Relaxed structures from a DFT study of interstitial H near the interface of amorphous HfO2 on amorphous InGaZnO4

They can include metastable forms and reference structures, such as a clean host or a free molecule. Learned potentials proposed many of the starting structures, and made any amorphous part.

A periodic cell (Ga20HHf40In20O160Zn20, charge -1), relaxed in HSE06:
261
Lattice="11 0 0 0 11 0 0 0 26.3517" pbc="T T T"
O 7.879 1.076 0.066
O 6.045 8.415 0.12
In 1.711 9.321 0.246
O 4.352 5.736 0.44
O 5.174 0.094 0.475
Ga 0.855 4.335 0.721
O 3.424 8.287 0.667
In 9.552 2.138 0.912
O 10.378 5.608 0.885
Zn 5.227 2.032 1.02
O 0.181 7.976 1.125
O 7.647 9.794 1.52
Zn 6.958 7.486 1.605
O 7.174 5.415 1.7
In 4.83 9.571 1.815
In 1.871 1.038 1.92
In 9.688 9.553 1.871
O 0.734 10.296 1.852
O 0.748 2.841 1.989
O 1.832 5.37 1.976
Zn 7.271 0.608 2.072
O 3.632 2.146 2.203
Ga 8.99 5.509 2.225
In 3.625 6.606 2.216
O 8.769 7.449 2.309
O 6.604 2.421 2.392
Ga 0.632 6.763 2.458
O 9.262 0.857 2.649
O 9.222 3.662 2.641
O 5.338 7.757 2.787
O 3.191 10.442 2.823
Zn 2.938 3.776 2.897
Zn 6.196 4.218 2.957
O 1.965 7.828 3.097
O 5.838 10.849 3.381
O 4.484 4.883 3.462
O 10.447 5.923 3.627
Ga 1.613 9.614 3.564
Zn 4.223 0.929 3.717
In 0.088 3.845 3.799
Zn 8.141 2.463 3.88
O 10.284 9.294 3.922
O 1.202 0.614 4.091
O 7.632 6.006 4.541
In 9.092 7.602 4.517
In 10.176 0.366 4.601
O 1.977 4.012 4.575
In 5.762 7.222 4.769
Ga 6.827 10.394 4.835
O 3.646 6.833 4.912
O 6.743 3.309 5.039
O 7.275 8.667 4.955
O 8.152 0.697 5.212
O 10.181 2.634 5.19
O 3.726 1.703 5.399
O 2.025 9.422 5.408
In 3.616 4.846 5.54
Ga 7.226 4.845 5.911
In 1.989 0.624 6.084
Zn 5.413 2.156 6.092
Ga 2.965 8.011 6.101
O 5.947 0.094 6.299
O 5.613 5.66 6.317
O 9.904 7.488 6.448
O 10.948 10.747 6.496
O 4.728 8.476 6.65
Zn 0.357 8.791 6.769
Ga 10.61 3.032 6.949
Ga 7.735 0.966 7.09
O 0.059 4.753 7.379
O 8.306 4.903 7.403
O 1.794 7.409 7.355
Ga 4.832 10.144 7.422
O 3.275 4.494 7.542
O 0.985 1.92 7.592
Ga 9.756 6.079 7.574
O 6.474 2.227 7.708
O 3.08 10.677 7.656
O 9.174 2.163 7.779
Zn 5.538 7.021 7.751
O 8.453 10.542 7.986
Zn 1.725 5.593 8.083
In 10.354 0.361 8.449
O 7.161 7.36 8.707
O 0.565 9.501 8.83
In 7.764 3.491 8.948
O 5.646 10.384 8.998
Zn 2.022 2.259 9.151
Ga 4.192 4.539 9.233
O 4.44 6.46 9.227
Ga 2.344 9.99 9.232
O 10.265 6.614 9.311
In 7.54 9.259 9.358
Zn 5.522 1.353 9.482
O 3.926 2.681 9.533
O 6.062 4.553 9.932
O 3.569 8.892 10.009
O 2.369 5.363 10.088
Ga 10.904 8.267 10.06
O 2.124 0.465 10.245
O 10.087 0.911 10.405
O 7.093 2.125 10.355
In 6.297 6.594 10.536
Ga 3.124 7.113 10.535
O 9.076 3.949 10.568
O 9.303 8.899 10.641
H 7.23 10.625 10.561
Ga 9.622 5.682 10.79
O 1.343 2.732 10.948
O 1.373 7.846 11.083
Ga 4.858 9.801 11.102
O 6.347 8.634 11.16
O 4.985 0.627 11.295
In 8.29 0.681 11.367
Zn 0.63 0.606 11.549
In 3.361 1.826 11.547
Ga 1.69 4.388 11.621
O 8.156 6.382 11.63
Zn 6.705 3.342 11.774
O 0 5.212 11.92
O 4.478 6.688 11.87
O 3.477 3.89 12.138
In 9.84 3.225 12.454
In 8.584 8.435 12.569
O 0.386 9.981 12.62
O 4.17 9.383 12.79
O 7.939 2.145 12.931
Ga 4.409 5.205 12.905
Ga 1.06 8.323 12.964
O 8.27 10.51 13.142
O 10.794 1.585 13.216
O 6.146 4.524 13.167
O 2.678 1.04 13.34
O 10.398 7.488 13.373
Zn 5.506 8.221 13.419
O 2.01 6.711 13.478
O 1.2 3.932 13.596
Zn 7.754 5.791 13.691
O 7.217 7.626 13.845
Zn 10.24 10.732 13.936
O 9.398 4.6 13.989
Hf 0.234 5.724 14.123
Zn 3.253 10.326 14.149
Hf 1.449 2.134 14.456
Hf 7.501 0.945 14.679
O 4.238 5.497 14.732
O 1.845 8.849 14.791
O 5.702 2.262 15.112
Hf 2.991 7.142 15.286
O 4.729 8.185 15.311
Hf 5.667 4.236 15.412
O 9.019 10.893 15.511
O 0.714 0.333 15.556
O 8.507 2.364 15.74
O 7.349 5.185 15.655
O 6.125 10.832 15.742
O 1.654 5.658 15.848
O 2.913 2.619 15.852
O 0.159 2.819 15.949
O 10.211 6.021 15.911
O 3.4 10.718 16.065
Hf 9.186 4.288 16.189
Hf 4.542 1.263 16.528
Hf 10.075 1.181 16.622
Hf 1.32 9.732 16.719
Hf 5.828 9.037 16.757
O 7.515 8.073 16.947
O 10.809 8.267 17.149
O 2.411 7.852 17.164
O 5.407 4.302 17.357
Hf 0.596 6.41 17.444
Hf 1.771 3.36 17.464
O 10.879 4.344 17.665
O 5.091 7.411 17.92
O 10.491 10.606 17.873
O 8.308 4.64 17.962
O 5.85 1.474 18.06
Hf 9.045 8.776 18.143
Hf 6.736 6.117 18.176
O 9.339 1.99 18.333
O 3.477 2.295 18.272
O 2.278 10.263 18.356
O 5.115 9.917 18.528
O 1.04 1.962 18.621
O 2.1 5.153 18.561
O 7.97 10.415 18.604
Hf 3.546 8.508 19.018
Hf 5.215 3.22 19.161
O 8.119 7.201 19.207
Hf 9.817 3.797 19.311
O 10.587 6.133 19.331
Hf 9.653 0.431 19.666
Hf 2.553 0.849 19.676
O 5.832 5.304 19.721
O 1.667 7.779 19.706
Hf 6.303 0.248 19.755
O 9.975 8.922 19.996
O 6.835 2.52 20.184
O 4.552 1.276 20.38
Hf 1.374 5.772 20.373
O 8.627 4.796 20.548
O 0.508 0.177 20.621
O 2.987 9.929 20.625
O 0.423 4.033 20.723
O 4.256 7.601 20.672
O 9.692 2.216 20.777
O 4.169 3.832 20.803
Hf 9.254 6.712 20.91
O 8.092 0.184 20.953
Hf 0.796 9.126 21.039
O 2.267 2 21.383
O 5.978 9.919 21.452
Hf 4.663 5.724 21.603
Hf 7.526 3.561 21.748
O 0.159 7.029 21.758
Hf 0.379 2.244 21.877
O 7.902 7.831 21.88
O 2.538 5.931 21.989
Hf 4.119 2.332 22.324
O 6.499 5.216 22.301
Hf 4.176 9.226 22.256
Hf 7.888 9.782 22.406
O 2.07 8.689 22.61
O 10.055 9.559 22.585
O 4.03 0.228 22.85
O 6.154 2.438 22.892
O 8.939 5.639 22.87
O 5.079 7.389 23.099
O 4.136 4.286 23.221
O 8.704 2.898 23.258
Hf 1.525 6.963 23.448
O 0.593 0.822 23.459
O 0.391 3.395 23.531
Hf 7.237 6.729 23.57
O 8.498 0.121 24.028
O 7.236 8.772 24.125
O 3.241 2.113 24.3
Hf 9.674 4.427 24.348
Hf 10.387 10.42 24.379
O 3.96 9.271 24.507
O 6.109 0.325 24.587
Hf 7.308 2.001 24.579
O 0.087 6.028 24.599
O 2.947 6.347 24.7
Hf 4.112 0.243 24.876
O 5.88 5.854 24.903
O 0.607 8.639 24.898
Hf 1.187 2.065 25.005
Hf 3.978 4.367 25.182
O 8.485 6.366 25.26
Hf 4.57 7.43 25.327
O 8.206 3.628 25.583
O 5.535 3.09 25.76
Hf 7.265 10.034 25.793
O 10.788 0.807 25.925
O 10.714 3.337 25.938
Hf 10.146 7.283 25.862
O 9.294 9.254 25.894
O 2.234 3.697 26.002
O 2.366 0.378 26.12
Zn 6.813 4.809 26.258

A periodic cell (Ga20HHf40In20O160Zn20, charge -1), relaxed in HSE06:
261
Lattice="11 0 0 0 11 0 0 0 26.3517" pbc="T T T"
O 7.943 1.11 0.057
O 6.088 8.43 0.118
In 1.743 9.336 0.26
O 4.374 5.75 0.441
O 5.24 0.092 0.47
Ga 0.859 4.351 0.712
O 3.457 8.297 0.673
O 10.395 5.617 0.856
Zn 5.278 2.034 1.01
In 9.626 2.107 0.953
O 0.204 7.984 1.137
O 7.712 9.816 1.511
Zn 6.993 7.466 1.581
O 7.209 5.408 1.689
In 4.89 9.568 1.811
In 1.908 1.048 1.914
In 9.729 9.528 1.912
O 0.765 10.302 1.87
O 0.764 2.837 1.968
O 1.856 5.386 1.964
Zn 7.323 0.61 2.098
O 3.668 2.155 2.172
Ga 9.027 5.509 2.206
In 3.667 6.607 2.238
O 8.789 7.443 2.324
O 6.641 2.4 2.388
Ga 0.678 6.783 2.475
O 9.268 3.67 2.616
O 9.294 0.874 2.717
O 5.392 7.749 2.775
O 3.249 10.472 2.776
Zn 2.979 3.787 2.854
Zn 6.268 4.186 2.959
O 2.007 7.851 3.11
O 4.547 4.846 3.441
O 5.897 10.827 3.398
O 10.488 5.925 3.621
Ga 1.708 9.651 3.569
Zn 4.291 0.947 3.684
In 0.118 3.837 3.797
Zn 8.268 2.438 3.91
O 10.303 9.266 3.961
O 1.247 0.621 4.1
O 2.011 4.01 4.529
In 9.13 7.556 4.542
O 7.682 5.934 4.56
In 10.247 0.316 4.672
In 5.822 7.149 4.747
O 3.718 6.795 4.838
Ga 6.881 10.34 4.847
O 6.83 3.229 5.038
O 7.304 8.606 4.969
O 10.135 2.639 5.162
O 8.229 0.588 5.293
O 3.812 1.732 5.364
O 2.216 9.497 5.372
In 3.66 4.797 5.508
Ga 7.267 4.765 5.93
Ga 3.002 7.981 6.007
In 2.085 0.642 6.097
Zn 5.523 2.068 6.05
O 6.003 0.006 6.322
O 5.64 5.575 6.292
O 9.829 7.462 6.513
O 0.052 10.727 6.566
O 4.754 8.367 6.683
Zn 0.35 8.727 6.848
Ga 10.606 3.001 6.929
O 1.768 7.3 7.132
Ga 7.837 0.87 7.154
O 1.134 2.085 7.41
O 10.996 4.74 7.368
Ga 4.906 10.031 7.433
O 3.306 4.532 7.514
O 8.268 4.788 7.469
Ga 9.672 6.027 7.612
O 6.51 2.114 7.726
Zn 5.537 6.892 7.747
O 3.22 10.716 7.685
O 9.245 2.076 7.83
Zn 1.691 5.549 7.966
O 8.566 10.493 8.125
In 10.508 0.295 8.597
O 7.177 7.177 8.721
O 0.628 9.276 8.778
In 7.724 3.324 9.038
O 5.825 10.24 8.987
Zn 2.022 2.285 9.102
Ga 4.16 4.527 9.231
Zn 5.317 1.262 9.304
O 4.501 6.377 9.294
O 10.196 6.58 9.346
In 7.619 9.082 9.264
Ga 2.425 10.118 9.276
O 3.898 2.722 9.51
O 1.355 0.499 9.716
O 3.496 8.774 9.931
O 2.275 5.377 10.011
O 6.071 4.414 10.077
Ga 10.907 8.216 10.063
O 6.891 1.795 10.344
O 3.969 0.282 10.473
O 9.883 0.976 10.506
Ga 3.055 7.057 10.529
O 9.019 3.882 10.581
In 6.291 6.529 10.591
O 9.296 8.937 10.631
Ga 9.568 5.618 10.787
Ga 4.826 9.7 10.937
O 1.488 2.662 11.004
O 6.45 8.729 11.062
O 1.334 7.811 11.155
In 8.154 0.622 11.412
Zn 0.566 0.755 11.542
Ga 1.634 4.392 11.597
O 8.147 6.384 11.647
In 3.53 1.983 11.651
Zn 6.331 3.175 11.817
O 10.945 5.159 11.925
O 4.469 6.831 11.881
O 3.42 4.125 12.1
H 5.19 2.031 12.402
In 9.654 3.214 12.506
In 8.595 8.423 12.559
O 0.322 10.025 12.562
O 4.456 9.709 12.767
O 7.812 2.161 12.925
Ga 4.38 5.359 12.951
Ga 1.015 8.365 12.979
O 7.994 10.473 13.065
O 6.097 4.613 13.215
O 2.577 1.052 13.273
O 10.72 1.643 13.252
O 10.379 7.507 13.389
O 1.986 6.742 13.508
Zn 5.598 8.435 13.497
O 1.198 3.96 13.633
Zn 7.706 5.8 13.713
O 7.23 7.651 13.852
Zn 10.287 10.766 13.946
O 9.354 4.624 14.016
Hf 0.226 5.728 14.135
Zn 3.256 10.386 14.108
Hf 1.415 2.164 14.455
Hf 7.404 0.981 14.666
O 1.866 8.925 14.729
O 4.211 5.565 14.79
O 5.654 2.296 15.147
Hf 2.975 7.193 15.294
O 4.707 8.268 15.298
Hf 5.645 4.279 15.415
O 8.976 10.916 15.386
O 0.663 0.35 15.52
O 8.441 2.383 15.727
O 7.325 5.228 15.71
O 6.08 10.857 15.761
O 2.871 2.636 15.859
O 1.637 5.702 15.854
O 10.193 6.03 15.919
O 0.109 2.822 15.964
O 3.339 10.775 16.044
Hf 9.169 4.3 16.209
Hf 10.007 1.188 16.572
Hf 4.507 1.291 16.555
Hf 1.322 9.787 16.716
Hf 5.827 9.055 16.782
O 7.506 8.073 16.95
O 10.802 8.294 17.13
O 2.395 7.912 17.151
O 5.388 4.334 17.368
Hf 0.581 6.441 17.446
Hf 1.757 3.384 17.483
O 10.876 4.373 17.669
O 10.495 10.639 17.818
O 5.079 7.436 17.91
O 8.305 4.642 17.982
O 5.851 1.504 18.066
Hf 9.043 8.781 18.143
Hf 6.743 6.13 18.157
O 9.338 1.997 18.304
O 3.474 2.317 18.274
O 2.269 10.314 18.357
O 5.106 9.952 18.526
O 2.097 5.181 18.56
O 7.968 10.43 18.565
O 1.039 2.03 18.689
Hf 3.542 8.543 19.028
Hf 5.226 3.248 19.167
O 8.132 7.213 19.21
Hf 9.832 3.782 19.309
O 10.593 6.18 19.331
Hf 9.687 0.428 19.646
Hf 2.563 0.881 19.7
O 5.845 5.333 19.718
O 1.673 7.812 19.707
Hf 6.32 0.283 19.752
O 9.99 9.024 19.969
O 6.846 2.543 20.189
O 4.564 1.303 20.387
Hf 1.378 5.801 20.375
O 8.646 4.79 20.542
O 0.54 0.201 20.622
O 3.007 9.958 20.624
O 9.726 2.208 20.748
O 0.416 4.072 20.74
O 4.269 7.632 20.666
O 4.183 3.857 20.807
O 8.116 0.196 20.925
Hf 9.26 6.694 20.918
Hf 0.8 9.156 21.052
O 2.283 2.033 21.406
O 6.002 9.946 21.447
Hf 4.678 5.754 21.601
Hf 7.535 3.587 21.757
O 0.163 7.057 21.754
Hf 0.389 2.267 21.882
O 7.936 7.852 21.878
O 2.552 5.958 21.982
Hf 4.139 2.361 22.334
O 6.513 5.247 22.296
Hf 4.2 9.251 22.26
Hf 7.915 9.802 22.394
O 2.093 8.714 22.608
O 10.096 9.576 22.578
O 4.057 0.253 22.856
O 6.179 2.466 22.901
O 8.945 5.642 22.859
O 5.097 7.414 23.092
O 8.759 2.893 23.219
O 4.153 4.312 23.222
Hf 1.547 6.987 23.449
O 0.612 0.843 23.459
O 0.426 3.416 23.535
Hf 7.253 6.758 23.575
O 8.536 0.138 24.014
O 7.249 8.807 24.11
O 3.271 2.136 24.311
Hf 9.701 4.441 24.332
Hf 10.419 10.429 24.383
O 3.993 9.294 24.509
O 6.148 0.354 24.585
Hf 7.366 2.014 24.563
O 0.105 6.046 24.581
O 2.966 6.373 24.7
Hf 4.152 0.264 24.881
O 5.897 5.884 24.901
O 0.647 8.651 24.903
Hf 1.213 2.078 25.005
Hf 3.991 4.384 25.185
O 8.507 6.425 25.245
Hf 4.589 7.45 25.334
O 8.191 3.688 25.503
O 5.546 3.117 25.767
Hf 7.303 10.059 25.792
O 10.84 0.798 25.935
O 10.713 3.331 25.932
Hf 10.176 7.301 25.855
O 9.325 9.265 25.873
O 2.239 3.724 25.993
O 2.408 0.388 26.123
Zn 6.802 4.81 26.258

A periodic cell (Ga20HHf40In20O160Zn20, net moment 1 μB), relaxed in HSE06:
261
Lattice="11 0 0 0 11 0 0 0 26.3517" pbc="T T T"
O 7.87 1.043 0.042
O 6.055 8.392 0.115
In 1.742 9.344 0.255
O 5.214 0.071 0.437
O 4.325 5.72 0.481
Ga 0.937 4.391 0.711
O 3.434 8.261 0.703
In 9.489 2.194 0.867
O 10.447 5.66 0.91
Zn 5.31 2.02 0.995
O 0.19 8.041 1.113
O 7.686 9.776 1.518
Zn 7.031 7.542 1.624
O 7.217 5.438 1.716
In 4.867 9.577 1.806
O 0.769 10.35 1.84
In 1.917 1.079 1.921
O 1.957 5.509 1.875
In 9.735 9.606 1.901
O 0.946 2.963 2.032
Zn 7.326 0.593 2.096
O 3.718 2.143 2.162
O 6.718 2.434 2.314
Ga 9.039 5.53 2.26
O 8.83 7.465 2.341
Ga 0.651 6.792 2.409
In 3.628 6.703 2.516
O 9.305 3.675 2.596
O 9.302 0.881 2.653
Zn 2.966 3.774 2.829
O 5.418 7.789 2.808
O 3.228 10.465 2.78
Zn 6.259 4.181 2.957
O 1.917 7.88 3.165
O 4.54 4.846 3.424
O 5.896 10.857 3.38
O 10.512 5.932 3.623
Ga 1.64 9.688 3.585
Zn 4.269 0.937 3.695
In 0.14 3.86 3.821
Zn 8.275 2.459 3.881
O 10.36 9.324 3.946
O 1.248 0.659 4.096
O 2.037 4.106 4.514
In 9.194 7.598 4.548
O 7.734 5.979 4.573
In 10.252 0.366 4.68
O 3.757 6.832 4.796
In 5.895 7.212 4.793
Ga 6.894 10.384 4.829
O 6.824 3.272 4.993
O 7.371 8.666 4.952
O 10.143 2.658 5.162
O 8.231 0.644 5.268
O 3.813 1.764 5.357
O 2.234 9.534 5.371
In 3.701 4.805 5.503
Ga 7.292 4.786 5.917
Zn 5.529 2.091 6.041
Ga 3.019 8.012 5.981
In 2.096 0.662 6.109
O 6.005 0.031 6.3
O 5.663 5.612 6.27
O 9.86 7.485 6.519
O 4.786 8.377 6.648
O 0.064 10.75 6.563
Ga 10.617 3.015 6.938
Zn 0.384 8.742 6.859
Ga 7.85 0.893 7.148
O 1.805 7.305 7.103
O 1.159 2.119 7.398
O 0.013 4.758 7.354
Ga 4.923 10.044 7.416
O 3.346 4.553 7.506
O 8.284 4.798 7.46
Ga 9.688 6.04 7.608
O 6.524 2.139 7.706
O 3.238 10.722 7.682
O 9.259 2.085 7.832
Zn 5.53 6.897 7.758
Zn 1.716 5.555 7.947
O 8.569 10.496 8.095
In 10.508 0.285 8.6
O 7.177 7.188 8.716
O 0.644 9.278 8.779
In 7.726 3.335 9.038
O 5.837 10.256 8.969
Zn 2.018 2.296 9.107
Ga 4.169 4.527 9.24
Zn 5.317 1.263 9.3
O 4.507 6.382 9.301
O 10.203 6.581 9.345
In 7.626 9.093 9.255
Ga 2.457 10.144 9.29
O 3.901 2.719 9.507
O 1.354 0.506 9.706
O 3.505 8.772 9.933
O 2.283 5.373 10.003
O 6.074 4.417 10.079
Ga 10.917 8.218 10.061
O 6.891 1.796 10.336
O 3.961 0.271 10.469
O 9.88 0.965 10.504
Ga 3.057 7.058 10.531
O 9.021 3.882 10.58
In 6.298 6.537 10.59
O 9.301 8.938 10.622
Ga 9.574 5.618 10.785
Ga 4.826 9.695 10.949
O 1.489 2.659 11.008
O 6.46 8.744 11.057
O 1.337 7.803 11.159
In 8.148 0.622 11.41
Zn 0.561 0.746 11.54
Ga 1.635 4.392 11.595
O 8.15 6.383 11.645
In 3.526 1.979 11.651
Zn 6.331 3.173 11.816
O 10.945 5.152 11.928
O 4.476 6.833 11.887
O 3.423 4.125 12.094
H 5.188 2.022 12.396
In 9.649 3.211 12.506
In 8.598 8.417 12.55
O 0.326 10.02 12.569
O 4.461 9.706 12.776
O 7.806 2.155 12.928
Ga 4.384 5.355 12.95
Ga 1.009 8.355 12.982
O 8.031 10.473 13.07
O 6.101 4.609 13.222
O 2.573 1.044 13.271
O 10.709 1.634 13.251
O 10.376 7.496 13.391
O 1.982 6.731 13.515
Zn 5.592 8.419 13.502
O 1.195 3.95 13.634
Zn 7.711 5.801 13.719
O 7.232 7.65 13.85
Zn 10.253 10.758 13.931
O 9.349 4.615 14.023
Hf 0.223 5.715 14.137
Zn 3.244 10.375 14.104
Hf 1.402 2.15 14.448
Hf 7.403 0.976 14.672
O 1.86 8.909 14.738
O 4.208 5.549 14.79
O 5.652 2.287 15.146
Hf 2.971 7.171 15.297
O 4.704 8.248 15.302
Hf 5.649 4.271 15.408
O 8.967 10.908 15.403
O 0.652 0.336 15.53
O 8.437 2.376 15.739
O 7.323 5.227 15.727
O 6.074 10.843 15.759
O 2.862 2.619 15.854
O 1.634 5.68 15.864
O 10.193 6.018 15.927
O 0.103 2.814 15.966
O 3.332 10.756 16.045
Hf 9.165 4.29 16.216
Hf 4.495 1.276 16.54
Hf 10.005 1.177 16.582
Hf 1.312 9.766 16.705
Hf 5.817 9.044 16.779
O 7.495 8.054 16.963
O 10.796 8.278 17.141
O 2.389 7.89 17.156
O 5.386 4.335 17.367
Hf 1.747 3.368 17.472
Hf 0.579 6.423 17.453
O 10.867 4.355 17.679
O 10.47 10.62 17.838
O 5.068 7.423 17.917
O 8.301 4.634 18.001
O 5.841 1.484 18.058
Hf 6.743 6.124 18.148
Hf 9.038 8.767 18.148
O 9.333 1.995 18.319
O 3.468 2.299 18.264
O 2.259 10.281 18.354
O 5.092 9.934 18.529
O 2.09 5.161 18.567
O 7.956 10.414 18.577
O 1.033 1.995 18.668
Hf 3.528 8.52 19.019
Hf 5.221 3.235 19.136
O 8.124 7.197 19.217
Hf 9.817 3.791 19.323
O 10.584 6.142 19.35
Hf 9.66 0.431 19.648
Hf 6.305 0.26 19.74
Hf 2.543 0.859 19.67
O 5.855 5.322 19.731
O 1.665 7.783 19.714
O 9.974 8.95 19.992
O 6.832 2.525 20.176
O 4.547 1.276 20.377
Hf 1.372 5.772 20.381
O 0.51 0.183 20.623
O 8.646 4.794 20.589
O 2.981 9.935 20.626
O 0.419 4.038 20.746
O 4.269 7.624 20.679
O 9.695 2.205 20.773
O 4.164 3.844 20.764
O 8.096 0.178 20.93
Hf 9.254 6.711 20.926
Hf 0.792 9.133 21.051
O 2.267 2.007 21.381
O 5.98 9.931 21.456
Hf 4.676 5.732 21.562
Hf 7.503 3.568 21.744
O 0.161 7.034 21.773
Hf 0.38 2.234 21.871
O 7.893 7.825 21.901
O 2.553 5.948 21.989
Hf 4.177 9.235 22.244
Hf 4.127 2.317 22.272
O 6.49 5.226 22.339
Hf 7.893 9.793 22.4
O 2.081 8.688 22.614
O 10.07 9.563 22.583
O 4.011 0.233 22.844
O 6.149 2.426 22.876
O 8.938 5.675 22.917
O 4.142 4.287 23.149
O 5.09 7.385 23.137
O 8.685 2.929 23.254
O 0.622 0.833 23.467
O 0.387 3.396 23.534
Hf 1.536 6.966 23.454
Hf 7.231 6.746 23.586
O 8.516 0.132 23.999
O 7.247 8.773 24.124
O 3.299 2.164 24.291
Hf 9.717 4.415 24.337
Hf 10.4 10.431 24.377
O 6.125 0.3 24.538
O 3.951 9.289 24.516
Hf 7.305 1.983 24.565
O 0.08 6.048 24.599
O 2.956 6.33 24.734
Hf 4.133 0.27 24.864
O 0.628 8.651 24.904
Hf 1.201 2.079 25.021
O 5.806 5.811 25.018
Hf 4.037 4.273 25.074
O 8.451 6.357 25.321
Hf 4.533 7.478 25.317
O 8.291 3.569 25.628
O 5.593 3.044 25.696
Hf 7.272 10.03 25.79
O 10.772 0.85 25.915
Hf 10.15 7.309 25.87
O 9.299 9.262 25.866
O 10.779 3.375 25.97
O 2.289 3.72 25.972
O 2.378 0.412 26.093
Zn 7.017 4.878 26.243
